Relaxed point defects in MgAl2SiN4 (Pmn21)

Each is one defect in a periodic cell, named by the atoms that it adds and removes. Nearby atoms may have rearranged, and its site needn't be the most stable one. Unless it was free, the lattice is the bulk crystal's, which may come from another functional.

N in place of one Si atom (Al16Mg8N33Si7, charge -4, atomic moments summing to 0.7 μB), loosely relaxed in r2SCAN+rVV10:
64
Lattice="6.3182 5.3239 -4.9755 6.3182 -5.3239 -4.9755 -6.3182 5.3239 -4.9755" pbc="T T T"
Si 6.325 4.39 -12.466
N 4.892 3.644 -11.823
N 7.74 3.629 -11.828
N 3.156 6.394 -11.725
Mg 6.337 0.77 -10.034
Si 9.476 0.925 -9.986
Al 1.646 3.556 -10.017
Al 7.902 3.565 -9.962
Si 3.169 6.284 -9.973
Al 1.609 8.877 -9.956
Mg 0.031 0.87 -9.891
Si 3.164 0.956 -9.94
Al 4.737 3.578 -9.947
N 3.185 4.576 -9.522
N 4.572 1.799 -9.363
N 8.091 1.792 -9.366
N 1.77 1.796 -9.343
Mg -0.008 6.088 -9.267
N 1.811 7.142 -9.323
N 6.323 4.269 -9.226
N 0.001 9.551 -9.238
N -1.255 3.846 -7.841
Mg 9.483 -0.824 -7.479
Al -1.536 1.793 -7.51
Al 4.797 1.768 -7.464
Al 7.877 1.766 -7.466
Si 6.333 4.386 -7.478
Al 1.605 1.842 -7.446
Mg -3.111 4.509 -7.443
Mg 3.077 4.453 -7.404
Al -1.583 7.162 -7.411
Al 1.595 7.166 -7.425
Mg 3.179 -0.841 -7.348
Si 6.344 -0.935 -7.07
N 0.024 0.768 -7.099
N 6.337 0.849 -7.078
N 0.01 6.403 -7.102
N 4.83 -1.845 -6.901
N 7.878 -1.848 -6.941
N 4.927 3.572 -6.876
N 7.754 3.576 -6.873
N 1.528 3.471 -6.781
N 3.214 1.07 -6.749
N -3.153 6.392 -6.707
N 3.153 6.391 -6.741
N -1.527 3.349 -6.558
N 6.372 -0.978 -5.12
Mg -0.008 0.898 -5.002
Si 3.154 0.952 -5.012
Al 4.714 3.545 -4.998
Al 1.536 3.55 -4.988
Al 4.774 -1.767 -4.803
Al -1.553 3.584 -4.746
N 3.106 -0.749 -4.602
N 3.17 4.563 -4.557
N -3.19 4.597 -4.472
N 4.572 -3.639 -4.414
N 1.736 1.726 -4.38
N -1.744 1.732 -4.334
N 4.501 1.814 -4.332
N 0.033 4.259 -4.103
Al -1.574 1.747 -2.465
Al 1.596 1.752 -2.524
N 0.022 0.756 -2.046

N in place of one Si atom (Al16Mg8N33Si7, charge -6, atomic moments summing to 0.4 μB), loosely relaxed in r2SCAN+rVV10:
64
Lattice="6.3182 5.3239 -4.9755 6.3182 -5.3239 -4.9755 -6.3182 5.3239 -4.9755" pbc="T T T"
Mg 3.201 4.44 -12.456
Si 6.306 4.391 -12.446
N 4.907 3.746 -11.776
N 7.763 3.676 -11.85
N 3.113 6.349 -11.712
Si 3.241 0.884 -9.984
Si 9.529 0.977 -9.955
Al 1.683 3.535 -10.037
Al 4.722 3.592 -9.979
Al 7.846 3.551 -9.999
Si 3.176 6.292 -9.97
Mg 6.275 0.793 -9.938
Mg 0.025 0.899 -9.89
Al 1.59 8.877 -9.917
N 3.184 4.605 -9.48
N 1.796 1.776 -9.366
N 8.118 1.809 -9.347
N 4.517 1.887 -9.304
N 1.831 7.144 -9.298
N 6.304 4.262 -9.19
N -0.01 9.572 -9.226
Mg 0.116 5.987 -9.11
N -1.358 4.408 -7.934
Al 7.857 1.745 -7.462
Al 1.621 1.849 -7.474
Al 4.775 1.798 -7.454
Al -1.572 1.732 -7.433
Si 6.286 4.376 -7.445
Mg 3.098 4.479 -7.364
Al -1.546 6.254 -7.353
Al 1.685 7.234 -7.396
Mg 3.207 -0.819 -7.34
N 6.314 0.836 -7.19
Si 6.36 -0.944 -7.103
N 0.048 0.791 -7.088
N 7.9 -1.863 -6.964
N 0.179 6.481 -6.98
N 4.844 -1.824 -6.862
N -1.625 3.421 -6.807
N 1.543 3.478 -6.8
N 7.667 3.522 -6.825
N 4.907 3.568 -6.799
N 3.215 1.091 -6.744
N -3.307 6.267 -6.73
N 3.233 6.435 -6.719
N 6.437 -0.941 -5.197
Mg 0.01 0.888 -4.999
Si 3.151 0.937 -5.014
Al 1.545 3.566 -5.008
Al -1.543 3.74 -4.989
Al 4.733 3.46 -4.897
Al 4.791 -1.629 -4.753
N 3 -0.752 -4.683
N 3.208 4.589 -4.554
N -1.726 1.802 -4.426
N 1.747 1.751 -4.403
N -3.234 4.557 -4.424
N 4.598 -3.529 -4.331
N 4.549 1.674 -4.284
N 0.048 4.202 -4.104
Mg 3.027 -0.967 -2.558
Al 1.582 1.749 -2.552
Al -1.551 1.817 -2.536
N -0.014 0.766 -2.073

Mg in place of one N atom (Al16Mg9N31Si8, charge +1), loosely relaxed in r2SCAN+rVV10:
64
Lattice="6.3182 5.3239 -4.9755 6.3182 -5.3239 -4.9755 -6.3182 5.3239 -4.9755" pbc="T T T"
Si 6.337 4.366 -12.459
Mg 3.309 4.639 -12.119
N 4.933 3.582 -11.811
N 7.739 3.55 -11.841
N 3.205 6.573 -11.704
Si 3.186 0.923 -10.061
Mg 6.333 0.865 -10.016
Si 9.489 0.982 -9.96
Al 7.915 3.542 -9.965
Al 1.581 3.562 -9.998
Si 3.164 6.333 -9.966
Al 1.577 8.887 -9.977
Al 4.732 3.514 -9.941
N 3.149 4.58 -9.655
N 1.744 1.732 -9.548
N 4.55 1.74 -9.376
N 8.071 1.773 -9.364
N -0.002 4.334 -9.362
N 1.772 7.134 -9.35
N 6.313 4.173 -9.216
N -0.003 9.558 -9.233
Al 1.772 1.643 -7.658
Si 0.152 4.695 -7.629
Mg 3.177 -0.97 -7.467
Si 6.26 -0.913 -7.485
Al -1.494 1.823 -7.512
Al 4.737 1.754 -7.49
Al 7.896 1.802 -7.496
Si 6.279 4.331 -7.482
Al 1.565 7.093 -7.473
Al -1.657 7.203 -7.545
Mg -3.084 4.402 -7.424
Mg 2.9 4.362 -7.394
N 0.043 0.77 -7.059
N 6.338 0.771 -7.076
N -0.124 6.332 -7.139
N 7.785 -1.776 -7.047
N 4.944 -1.822 -6.888
N 4.851 3.542 -6.887
N 7.706 3.555 -6.87
N 3.252 0.893 -6.784
N -1.182 3.58 -6.846
N -3.139 6.356 -6.816
N 3.158 6.374 -6.728
Mg 0.687 3.017 -6.036
Al 4.724 -1.73 -5.008
Si 3.146 0.931 -5.048
Mg 6.299 0.969 -4.973
Al -1.619 3.569 -4.964
Al 4.716 3.586 -5.011
Mg 6.275 -4.489 -4.946
Mg -0.038 0.724 -4.89
N -3.155 4.553 -4.609
N 3.149 -0.761 -4.542
N 4.574 -3.49 -4.391
N -1.725 1.787 -4.372
N 1.708 1.787 -4.388
N 4.491 1.833 -4.436
N 3.245 4.638 -4.415
N 0.049 4.226 -4.289
Al 1.815 3.619 -3.985
Al -1.583 1.716 -2.489
Al 1.542 1.607 -2.435
N -0.039 0.713 -2.077

Mg in place of one N atom (Al16Mg9N31Si8, charge +3), loosely relaxed in r2SCAN+rVV10:
64
Lattice="6.3182 5.3239 -4.9755 6.3182 -5.3239 -4.9755 -6.3182 5.3239 -4.9755" pbc="T T T"
Si 6.201 4.321 -12.458
N 4.827 3.477 -11.829
N 7.648 3.605 -11.823
N 3.112 6.31 -11.644
Al 1.464 3.542 -10.063
Si 3.082 0.851 -10.031
Al 4.686 3.532 -9.966
Mg 6.26 0.861 -9.884
Si 9.425 1.001 -9.91
Al 7.868 3.544 -9.942
Mg -0.027 6.152 -9.852
Si 3.085 6.219 -9.892
Al 1.539 8.839 -9.928
N 1.715 1.765 -9.382
N 3.08 4.447 -9.394
N 8.021 1.781 -9.292
N 1.697 7.073 -9.305
N 4.388 1.791 -9.225
N 6.257 4.142 -9.204
N -0.041 4.222 -9.238
N -0.064 9.569 -9.224
Al 2.818 2.558 -8.111
Si 6.313 -0.994 -7.509
Mg 9.434 -0.899 -7.481
Si 0.028 4.325 -7.507
Si 6.264 4.291 -7.465
Al -1.608 7.025 -7.488
Mg 3.13 -0.877 -7.444
Al -1.695 1.725 -7.442
Al 7.879 1.735 -7.423
Mg -3.177 4.382 -7.421
Al 1.49 7.134 -7.44
Al 4.895 1.634 -7.344
Mg 3.183 4.745 -7.166
N 6.385 0.68 -6.995
N -0.031 6.04 -7.028
N 7.712 -1.845 -6.936
Mg 1.084 1.408 -6.873
N 1.513 3.506 -6.946
N 4.811 3.476 -6.879
N 4.907 -1.749 -6.849
N 3.167 1.104 -6.798
N -1.349 3.453 -6.842
N 7.658 3.5 -6.825
N -3.189 6.329 -6.778
N 3.099 6.6 -6.653
Mg 6.274 -4.471 -4.957
Al 4.69 -1.773 -4.971
Si 3.145 0.924 -5.028
Al -1.617 3.507 -4.973
Al 4.676 3.533 -4.971
Al 1.558 3.561 -5.015
N 3.12 -0.769 -4.577
N -3.197 4.508 -4.584
N 3.121 4.58 -4.623
Mg -0.135 0.783 -4.465
N 1.671 1.726 -4.498
N 4.514 1.764 -4.387
N 4.538 -3.556 -4.324
N -1.85 1.754 -4.317
N -0.033 4.228 -4.277
Al 1.563 1.715 -2.536
Al -1.632 1.84 -2.444
N -0.063 0.724 -2.146

Mg in place of one N atom (Al16Mg9N31Si8, charge +5), relaxed in r2SCAN+rVV10:
64
Lattice="6.3182 5.3239 -4.9755 6.3182 -5.3239 -4.9755 -6.3182 5.3239 -4.9755" pbc="T T T"
Si 6.336 4.365 -12.44
Mg 3.327 4.606 -12.192
N 4.96 3.557 -11.813
N 7.753 3.584 -11.844
N 3.197 6.525 -11.724
Si 3.19 0.962 -10.056
Al 1.621 3.607 -10.058
Si 9.499 0.973 -9.979
Al 4.756 3.499 -9.959
Al 7.932 3.522 -9.972
Si 3.184 6.356 -9.995
Mg 6.349 0.894 -9.916
Al 1.579 8.904 -9.931
N 3.182 4.595 -9.618
N 1.719 1.807 -9.534
N 4.544 1.755 -9.378
N 8.108 1.771 -9.368
N 0.03 4.314 -9.311
N 1.789 7.138 -9.349
N 6.336 4.061 -9.181
N 0.013 9.635 -9.204
Al 1.647 1.227 -7.819
Si -0.319 4.678 -7.721
Al -1.572 1.77 -7.564
Si 6.278 -0.897 -7.514
Al 4.742 1.786 -7.508
Al 7.903 1.793 -7.502
Si 6.331 4.281 -7.458
Mg 3.336 4.543 -7.526
Al 1.615 7.139 -7.492
Al -1.6 7.174 -7.512
Mg 3.216 -0.903 -7.342
N 7.798 -1.744 -7.062
N 6.317 0.777 -7.108
N 0.012 6.167 -7.066
N 0.031 0.836 -6.984
N 4.962 -1.787 -6.894
N 3.119 1.132 -6.781
N 4.912 3.525 -6.835
N 7.734 3.533 -6.821
N -1.236 3.554 -6.838
N -3.119 6.354 -6.809
N 3.172 6.391 -6.758
Mg 0.34 2.608 -5.826
Mg 6.251 -4.477 -5.084
Al 4.723 -1.757 -5.043
Si 3.15 0.99 -5.023
Mg 6.346 0.993 -5.04
Al 4.751 3.583 -4.966
Al -1.697 3.661 -4.873
N 3.176 -0.73 -4.607
Mg -0.041 0.625 -4.574
N -3.212 4.633 -4.504
N 3.254 4.625 -4.47
N 4.594 -3.499 -4.427
N -1.69 1.839 -4.419
N 1.703 1.821 -4.411
N 4.547 1.805 -4.399
N 0.031 4.225 -4.326
Al 1.796 3.661 -4.06
Mg 3.111 -0.907 -2.499
Al 1.576 1.668 -2.452
Al -1.57 1.78 -2.516
N -0.014 0.716 -2.193

Mg in place of one N atom (Al16Mg9N31Si8, charge -1), relaxed in r2SCAN+rVV10:
64
Lattice="6.3182 5.3239 -4.9755 6.3182 -5.3239 -4.9755 -6.3182 5.3239 -4.9755" pbc="T T T"
Si 6.621 4.34 -12.618
N 7.841 3.344 -11.875
N 5.008 3.645 -11.817
N 3.243 6.389 -11.728
Mg 5.322 5.678 -11.207
Si 9.432 0.941 -10.046
Al 7.88 3.564 -10.011
Si 3.132 6.24 -9.951
Al 1.639 8.823 -10.024
Mg 6.301 0.829 -9.909
Si 3.128 0.931 -9.897
Al 1.543 3.521 -9.867
Al 4.723 3.461 -9.905
Mg -0.003 6.183 -9.941
Mg -0.057 0.827 -9.766
N 3.165 4.521 -9.546
N 8.048 1.762 -9.376
N 1.746 7.048 -9.394
N 0.045 9.426 -9.362
N 1.713 1.74 -9.311
N 4.556 1.729 -9.295
N 6.288 4.218 -9.206
N -0.057 4.262 -9.228
Al -1.569 2.054 -7.731
Si 6.305 -0.943 -7.488
Mg 9.459 -0.9 -7.485
Al 7.921 1.745 -7.499
Si 6.32 4.331 -7.46
Si -0.037 4.4 -7.476
Al 1.598 6.971 -7.512
Al -1.527 7.147 -7.452
Mg 3.1 -0.788 -7.422
Al 4.718 1.754 -7.428
Mg 3.129 4.331 -7.43
Al 1.132 1.53 -7.229
N 6.326 0.766 -7.066
N 0.001 6.101 -7.041
N 4.874 -1.742 -6.919
N 4.919 3.528 -6.859
N 7.76 3.523 -6.911
N 1.343 3.551 -6.875
N -1.516 3.719 -6.885
N 7.69 -1.713 -6.776
N 3.154 6.271 -6.806
N 3.121 1.146 -6.692
N -3.101 6.472 -6.651
Al 4.677 -1.672 -5.066
Si 3.157 1.004 -4.967
Al -1.584 3.515 -5.009
Al 1.582 3.539 -5.015
Al 4.728 3.52 -4.992
N 4.461 -3.438 -4.59
N 3.105 -0.715 -4.569
N -3.164 4.528 -4.553
N 3.172 4.575 -4.585
Mg 0.257 0.995 -4.359
N -1.767 1.721 -4.352
N 4.611 1.765 -4.355
N 0.002 4.213 -4.252
N 1.965 1.945 -4.126
Mg 3.106 -0.734 -2.475
Al -1.618 1.765 -2.443
Al 1.644 1.859 -2.302
N 0.034 0.767 -2.113

Mg in place of one N atom (Al16Mg9N31Si8, charge -3), loosely relaxed in r2SCAN+rVV10:
64
Lattice="6.3182 5.3239 -4.9755 6.3182 -5.3239 -4.9755 -6.3182 5.3239 -4.9755" pbc="T T T"
Si 6.776 4.765 -12.705
N 7.765 3.419 -11.909
N 3.234 6.36 -11.692
N 4.503 3.338 -11.562
Mg 5.19 5.195 -11.119
Al 7.813 3.601 -10.066
Si 3.175 0.859 -10.007
Si 9.455 0.988 -10.02
Al 1.63 8.853 -10.039
Mg 6.32 0.84 -9.94
Al 1.584 3.609 -9.948
Mg 0 6.194 -9.91
Si 3.129 6.28 -9.922
Mg 0.034 0.946 -9.817
Al 4.537 3.32 -9.767
N 1.845 1.847 -9.655
N 8.048 1.789 -9.373
N 3.129 4.6 -9.414
N 1.729 7.091 -9.391
N 0.085 9.562 -9.426
N 4.565 1.582 -9.224
N 6.2 4.207 -9.232
N -0.034 4.268 -9.244
Al -1.321 1.845 -7.625
Si 6.295 -0.926 -7.496
Mg 9.431 -0.922 -7.529
Al 7.94 1.734 -7.489
Si -0.009 4.361 -7.487
Si 6.311 4.357 -7.484
Al 1.56 7.047 -7.509
Mg 3.055 -0.719 -7.424
Al 4.751 1.747 -7.385
Al -1.587 7.086 -7.419
Mg 3.144 4.424 -7.346
Al 1.244 1.591 -7.227
N 0.002 6.07 -7.056
N 6.348 0.772 -7.036
N 4.863 -1.706 -6.903
N 4.921 3.543 -6.86
N 7.737 3.508 -6.94
N -1.454 3.617 -6.898
N 1.403 3.588 -6.855
N 7.674 -1.691 -6.836
N -3.095 6.205 -6.763
N 3.142 6.367 -6.776
N 3.177 1.213 -6.642
Al 4.68 -1.69 -5.036
Al -1.583 3.514 -5.029
Al 1.597 3.555 -4.997
Al 4.781 3.575 -4.961
Si 3.175 1.033 -4.935
N 3.096 -0.712 -4.602
N -3.15 4.489 -4.566
N 3.178 4.6 -4.608
N 4.496 -3.446 -4.517
Mg 0.211 1.054 -4.477
N -1.788 1.769 -4.32
N 4.633 1.803 -4.34
N -0.004 4.227 -4.263
N 1.953 1.951 -4.111
Mg 3.143 -0.926 -2.551
Al -1.617 1.808 -2.446
Al 1.685 1.819 -2.233
N 0.013 0.785 -2.141

Mg in place of one N atom (Al16Mg9N31Si8, charge +4, atomic moments summing to 0.4 μB), loosely relaxed in r2SCAN+rVV10:
64
Lattice="6.3182 5.3239 -4.9755 6.3182 -5.3239 -4.9755 -6.3182 5.3239 -4.9755" pbc="T T T"
Si 6.347 4.374 -12.444
Mg 3.331 4.595 -12.185
N 4.97 3.549 -11.814
N 7.753 3.575 -11.843
N 3.191 6.516 -11.718
Si 3.192 0.951 -10.058
Al 1.61 3.602 -10.06
Si 9.497 0.975 -9.973
Al 4.751 3.504 -9.954
Al 7.927 3.529 -9.969
Si 3.174 6.342 -9.986
Mg 6.348 0.886 -9.941
Al 1.578 8.902 -9.944
N 3.173 4.586 -9.617
N 1.728 1.799 -9.544
N 4.549 1.752 -9.376
N 8.099 1.772 -9.364
N 1.78 7.135 -9.351
N 0.02 4.307 -9.337
N 6.33 4.091 -9.19
N 0.013 9.628 -9.21
Al 1.655 1.375 -7.784
Si -0.135 4.574 -7.671
Si 6.266 -0.9 -7.508
Al -1.573 1.781 -7.548
Al 4.751 1.788 -7.502
Al 7.898 1.793 -7.495
Si 6.319 4.301 -7.465
Mg 3.205 4.478 -7.474
Al -1.577 7.146 -7.515
Al 1.61 7.133 -7.488
Mg 3.196 -0.891 -7.376
N 7.791 -1.746 -7.065
N 6.316 0.775 -7.093
N 0.017 6.151 -7.089
N 0.041 0.84 -6.991
N 4.944 -1.789 -6.894
N 3.138 1.115 -6.784
N 4.895 3.539 -6.845
N 7.731 3.544 -6.836
N -1.261 3.552 -6.84
N -3.118 6.364 -6.81
N 3.165 6.378 -6.75
Mg 0.415 2.688 -5.883
Mg 6.257 -4.473 -5.063
Al 4.718 -1.742 -5.034
Si 3.15 0.987 -5.025
Mg 6.331 0.969 -5.008
Al 4.748 3.585 -4.969
Al -1.688 3.635 -4.901
N 3.162 -0.726 -4.601
Mg -0.046 0.656 -4.629
N -3.199 4.615 -4.532
N 3.257 4.631 -4.452
N 4.588 -3.493 -4.418
N -1.711 1.826 -4.405
N 1.706 1.827 -4.413
N 4.541 1.813 -4.404
N 0.024 4.229 -4.316
Al 1.793 3.668 -4.056
Mg 3.153 -0.901 -2.492
Al 1.577 1.665 -2.457
Al -1.582 1.766 -2.51
N -0.014 0.727 -2.177

Mg in place of one N atom (Al16Mg9N31Si8, charge -2, atomic moments summing to 0.4 μB), loosely relaxed in r2SCAN+rVV10:
64
Lattice="6.3182 5.3239 -4.9755 6.3182 -5.3239 -4.9755 -6.3182 5.3239 -4.9755" pbc="T T T"
Si 6.851 4.798 -12.584
N 7.805 3.425 -11.876
N 3.224 6.348 -11.698
N 4.523 3.375 -11.614
Mg 5.052 5.24 -11.184
Si 3.174 0.882 -9.977
Si 9.449 0.977 -10.019
Al 7.833 3.576 -10.036
Al 1.601 8.88 -9.987
Mg 6.333 0.835 -9.931
Al 1.592 3.605 -9.947
Mg -0.008 6.196 -9.9
Si 3.112 6.292 -9.918
Mg 0.029 0.94 -9.841
Al 4.581 3.335 -9.8
N 1.863 1.862 -9.47
N 8.055 1.782 -9.354
N 3.144 4.602 -9.436
N 1.72 7.105 -9.377
N 0.058 9.597 -9.309
N 4.586 1.604 -9.241
N 6.222 4.187 -9.21
N -0.032 4.262 -9.246
Al -1.333 1.903 -7.655
Si 6.295 -0.944 -7.495
Mg 9.367 -0.94 -7.538
Al 1.424 1.663 -7.506
Al 7.937 1.74 -7.471
Si 6.313 4.343 -7.465
Si -0.01 4.371 -7.491
Al 1.559 7.055 -7.495
Mg 3.101 -0.743 -7.423
Al 4.778 1.75 -7.392
Mg 3.157 4.413 -7.354
Al -1.597 7.091 -7.416
N -0.001 6.075 -7.052
N 6.358 0.751 -7.027
N 4.867 -1.724 -6.905
N 7.732 3.512 -6.894
N -1.453 3.632 -6.888
N 1.396 3.557 -6.877
N 7.66 -1.754 -6.831
N 4.932 3.537 -6.825
N 3.138 6.352 -6.778
N 3.195 1.2 -6.671
N -3.149 6.262 -6.735
Al 4.68 -1.694 -5.04
Si 3.181 1.017 -4.965
Al -1.589 3.528 -5.017
Al 1.59 3.55 -5.021
Al 4.778 3.579 -4.924
N 3.103 -0.713 -4.587
N -3.153 4.508 -4.56
N 3.162 4.589 -4.604
N 4.497 -3.456 -4.526
Mg 0.167 0.963 -4.509
N -1.778 1.766 -4.342
N 4.61 1.797 -4.333
N 0.003 4.221 -4.263
N 1.89 1.899 -4.214
Mg 3.131 -0.897 -2.514
Al -1.622 1.795 -2.451
Al 1.647 1.796 -2.353
N 0.011 0.776 -2.135

Mg in place of one Si atom (Al16Mg9N32Si7, charge -1, atomic moments summing to 0.7 μB), relaxed in r2SCAN+rVV10:
64
Lattice="6.3182 5.3239 -4.9755 6.3182 -5.3239 -4.9755 -6.3182 5.3239 -4.9755" pbc="T T T"
Si 6.318 4.376 -12.45
Mg 3.144 4.459 -12.398
N 4.891 3.61 -11.825
N 7.745 3.609 -11.825
N 3.134 6.375 -11.703
Si 3.169 0.952 -9.964
Si 9.467 0.952 -9.964
Al 1.565 3.55 -9.984
Si 3.151 6.263 -9.953
Al 1.594 8.886 -9.95
Mg 0 0.866 -9.888
Mg 6.318 0.879 -9.922
Al 4.722 3.564 -9.947
Al 7.913 3.564 -9.947
Mg -0.001 6.192 -9.884
N 3.144 4.553 -9.527
N 1.76 1.766 -9.354
N -0.001 4.255 -9.445
N 4.553 1.792 -9.331
N 8.082 1.792 -9.331
N 1.771 7.125 -9.342
N 6.318 4.245 -9.219
N -0.001 9.562 -9.223
Si 6.318 -0.957 -7.468
Al -1.585 1.723 -7.471
Al 1.586 1.724 -7.47
Al 4.752 1.769 -7.46
Al 7.884 1.77 -7.46
Si 6.318 4.374 -7.475
Mg 0 4.453 -7.492
Mg 3.174 -0.864 -7.423
Mg -3.133 4.464 -7.418
Mg 3.132 4.464 -7.418
Al -1.557 7.147 -7.447
Al 1.556 7.147 -7.447
N 0 0.751 -7.057
N 6.318 0.767 -7.058
N 0 6.341 -6.975
N 4.9 -1.804 -6.907
N 7.736 -1.804 -6.907
N 4.913 3.55 -6.856
N 7.723 3.55 -6.857
N -1.533 3.399 -6.754
N 1.531 3.4 -6.754
N 3.184 1.049 -6.728
N -3.145 6.405 -6.73
N 3.145 6.404 -6.73
Al 4.751 -1.774 -5.009
Si 3.167 0.939 -4.978
Al 4.723 3.562 -4.975
Mg 0 0.858 -4.949
Al -1.596 3.516 -4.92
Al 1.595 3.516 -4.921
N 3.173 -0.771 -4.551
N -3.16 4.569 -4.541
N 3.159 4.569 -4.541
N 4.557 -3.558 -4.379
N 4.546 1.801 -4.366
N -1.756 1.729 -4.341
N 1.755 1.729 -4.341
N -0.001 4.245 -4.248
Al -1.577 1.741 -2.477
Al 1.576 1.741 -2.477
N 0 0.748 -2.046

Al in place of one N atom (Al17Mg8N31Si8, charge +2), loosely relaxed in r2SCAN+rVV10:
64
Lattice="6.3182 5.3239 -4.9755 6.3182 -5.3239 -4.9755 -6.3182 5.3239 -4.9755" pbc="T T T"
Si 6.307 4.308 -12.477
Mg 3.306 4.63 -12.159
N 4.911 3.548 -11.808
N 7.734 3.566 -11.834
N 3.191 6.56 -11.711
Si 3.18 0.945 -9.974
Mg 6.329 0.901 -10
Si 9.479 0.969 -9.968
Al 1.589 3.566 -10.026
Al 7.909 3.557 -9.955
Si 3.168 6.325 -9.974
Al 1.585 8.877 -9.979
Mg -0.03 0.82 -9.852
Al 4.747 3.535 -9.938
N 3.144 4.577 -9.636
N 1.753 1.795 -9.375
N 4.566 1.758 -9.355
N 8.071 1.777 -9.378
N -0.014 4.354 -9.429
N 1.775 7.122 -9.355
N 6.315 4.233 -9.219
N -0.001 9.512 -9.243
Si 0.024 4.737 -7.75
Si 6.293 -0.93 -7.524
Al 1.607 1.563 -7.484
Al -1.518 1.796 -7.521
Al 4.724 1.752 -7.488
Al 7.894 1.801 -7.517
Si 6.279 4.346 -7.48
Mg 3.031 4.442 -7.453
Al 1.579 7.141 -7.484
Al -1.672 7.18 -7.516
Mg 3.169 -0.926 -7.443
Mg -3.114 4.411 -7.418
N 7.787 -1.798 -7.054
N -0.043 0.686 -7.113
N 6.332 0.754 -7.128
N -0.093 6.326 -7.147
N 4.948 -1.809 -6.945
N 4.846 3.532 -6.893
N 7.7 3.547 -6.873
N -1.169 3.578 -6.86
N 3.194 0.973 -6.743
N -3.15 6.351 -6.727
N 3.143 6.378 -6.742
Al 0.695 3.395 -6.148
Al 4.721 -1.759 -5.059
Mg 0.014 0.812 -4.969
Si 3.163 0.904 -4.993
Mg 6.31 1.002 -5.043
Al 4.72 3.566 -5.014
Al -1.634 3.539 -4.942
N 3.184 -0.795 -4.552
N -3.153 4.555 -4.575
N 4.568 -3.501 -4.403
N -1.721 1.767 -4.376
N 4.515 1.81 -4.415
N 0.1 4.196 -4.379
N 3.229 4.608 -4.44
N 1.771 1.656 -4.242
Al 1.861 3.483 -4.008
Al -1.573 1.711 -2.492
Al 1.535 1.558 -2.381
N -0.055 0.706 -1.999

Al in place of one N atom (Al17Mg8N31Si8, charge +4), loosely relaxed in r2SCAN+rVV10:
64
Lattice="6.3182 5.3239 -4.9755 6.3182 -5.3239 -4.9755 -6.3182 5.3239 -4.9755" pbc="T T T"
Si 6.26 4.264 -12.499
N 4.844 3.517 -11.866
N 7.656 3.569 -11.818
N 3.124 6.291 -11.64
Si 3.1 0.839 -9.982
Al 1.442 3.55 -10.042
Al 4.732 3.547 -10.012
Mg 6.273 0.847 -9.875
Si 9.424 1.027 -9.89
Al 7.867 3.537 -9.932
Si 3.099 6.199 -9.883
Al 1.548 8.825 -9.942
Mg -0.023 6.141 -9.839
N 3.089 4.412 -9.375
N 8.017 1.782 -9.27
N 1.71 7.058 -9.308
N 1.727 1.767 -9.246
N 4.416 1.8 -9.23
N -0.057 4.213 -9.222
N 6.264 4.182 -9.228
N -0.056 9.57 -9.244
Al 3.02 2.773 -8.201
Si 6.311 -1.012 -7.492
Mg 9.418 -0.904 -7.508
Si -0.016 4.328 -7.497
Si 6.24 4.302 -7.49
Al -1.617 7.023 -7.485
Mg 3.13 -0.92 -7.409
Al 7.868 1.725 -7.404
Al -1.727 1.79 -7.429
Al 1.503 7.113 -7.446
Al 1.232 1.492 -7.297
Al 4.871 1.584 -7.322
N 6.374 0.663 -6.976
N -0.026 6.037 -7.022
N 7.711 -1.856 -6.903
N 1.46 3.426 -6.942
N 4.753 3.453 -6.923
Mg 3.118 4.746 -6.942
N 4.909 -1.772 -6.846
N 3.083 1.107 -6.805
N -1.399 3.496 -6.825
N 7.626 3.494 -6.83
N -3.201 6.355 -6.723
N 3.11 6.629 -6.637
Mg 6.26 -4.473 -4.982
Al 4.681 -1.777 -4.972
Si 3.114 0.924 -5.011
Al -1.628 3.507 -4.953
Al 1.527 3.512 -4.989
Al 4.675 3.516 -4.979
N 3.104 4.578 -4.674
N 3.112 -0.772 -4.584
Mg -0.077 0.817 -4.642
N -3.206 4.502 -4.547
N 1.704 1.739 -4.415
N 4.516 1.752 -4.399
N 4.546 -3.558 -4.299
N -1.825 1.73 -4.339
N -0.039 4.218 -4.261
Al 1.544 1.705 -2.51
Al -1.613 1.811 -2.467
Mg 3.104 -0.912 -2.444
N -0.069 0.71 -2.112

Al in place of one N atom (Al17Mg8N31Si8, charge +6), loosely relaxed in r2SCAN+rVV10:
64
Lattice="6.3182 5.3239 -4.9755 6.3182 -5.3239 -4.9755 -6.3182 5.3239 -4.9755" pbc="T T T"
Si 6.344 4.365 -12.418
Mg 3.33 4.601 -12.229
N 4.961 3.562 -11.81
N 7.75 3.577 -11.834
N 3.218 6.524 -11.743
Si 3.155 0.983 -10.051
Al 1.628 3.634 -10.063
Si 9.521 0.975 -10.002
Al 4.748 3.474 -9.962
Al 7.943 3.49 -9.972
Si 3.211 6.357 -10.023
Mg 6.354 0.91 -9.925
Al 1.566 8.906 -9.916
N 3.207 4.61 -9.616
N 1.705 1.843 -9.516
N 4.533 1.734 -9.387
N 8.13 1.747 -9.376
N 0.029 4.328 -9.313
N 1.832 7.144 -9.349
N 0.008 9.656 -9.18
N 6.339 3.952 -9.148
Al 1.634 1.349 -7.768
Si -0.263 4.661 -7.704
Al -1.57 1.77 -7.605
Si 6.285 -0.904 -7.524
Al 4.749 1.777 -7.518
Al 7.916 1.782 -7.512
Mg 3.344 4.532 -7.512
Al 1.627 7.137 -7.494
Al -1.604 7.169 -7.505
Si 6.337 4.229 -7.429
Mg 3.183 -0.873 -7.342
N 7.799 -1.739 -7.091
N 6.327 0.767 -7.131
N 0.017 6.168 -7.07
N 4.949 -1.774 -6.924
N 0.032 0.908 -6.909
N 3.129 1.135 -6.793
N -1.136 3.506 -6.786
N 4.914 3.505 -6.812
N 7.748 3.512 -6.8
N -3.144 6.365 -6.813
N 3.193 6.396 -6.781
Al 0.057 2.467 -5.608
Mg 6.272 -4.473 -5.097
Al 4.724 -1.734 -5.06
Si 3.136 0.997 -5.054
Mg 6.345 1.006 -5.039
Al 4.752 3.585 -4.952
Al -1.761 3.748 -4.843
N 3.159 -0.718 -4.606
N 4.614 -3.484 -4.456
Mg -0.023 0.49 -4.457
N -1.596 1.872 -4.483
N 1.612 1.85 -4.505
N 3.267 4.635 -4.489
N -3.263 4.66 -4.498
N 4.509 1.813 -4.388
N 0.017 4.192 -4.373
Al 1.797 3.69 -4.137
Mg 3.09 -0.891 -2.504
Al 1.565 1.694 -2.467
Al -1.556 1.788 -2.525
N -0.005 0.693 -2.227
